Relaxed crystal structures

Ba2GdPaO6 (Fm-3m), relaxed in r2SCAN:
{"group": "Fm-3m", "cell": {"a": 8.862}, "sites": [["Ba", "8c", 0.25, 0.25, 0.25], ["Gd", "4a", 0, 0, 0], ["Pa", "4b", 0.5, 0.5, 0.5], ["O", "24e", 0.2556, 0, 0]]}

Ba2LuRuO6 (Fm-3m), relaxed in r2SCAN:
{"group": "Fm-3m", "cell": {"a": 8.281}, "sites": [["Ba", "8c", 0.25, 0.25, 0.25], ["Lu", "4a", 0, 0, 0], ["Ru", "4b", 0.5, 0.5, 0.5], ["O", "24e", 0.2633, 0, 0]]}

Ba2LuIrO6 (Fm-3m), relaxed in r2SCAN:
{"group": "Fm-3m", "cell": {"a": 8.285}, "sites": [["Ba", "8c", 0.25, 0.25, 0.25], ["Lu", "4a", 0, 0, 0], ["Ir", "4b", 0.5, 0.5, 0.5], ["O", "24e", 0.2623, 0, 0]]}

LiBa2ReO6 (Fm-3m), no spin, relaxed in r2SCAN:
{"group": "Fm-3m", "cell": {"a": 8.123}, "sites": [["Ba", "8c", 0.25, 0.25, 0.25], ["Li", "4a", 0, 0, 0], ["Re", "4b", 0.5, 0.5, 0.5], ["O", "24e", 0.2685, 0, 0]]}

Ba2InSbO6 (Fm-3m), no spin, relaxed in r2SCAN:
{"group": "Fm-3m", "cell": {"a": 8.291}, "sites": [["Ba", "8c", 0.25, 0.25, 0.25], ["In", "4a", 0, 0, 0], ["Sb", "4b", 0.5, 0.5, 0.5], ["O", "24e", 0.26, 0, 0]]}

Ba2LuRuO6 (Fm-3m), relaxed in HSE06:
{"group": "Fm-3m", "cell": {"a": 8.264}, "sites": [["Ba", "8c", 0.25, 0.25, 0.25], ["Lu", "4a", 0, 0, 0], ["Ru", "4b", 0.5, 0.5, 0.5], ["O", "24e", 0.2648, 0, 0]]}
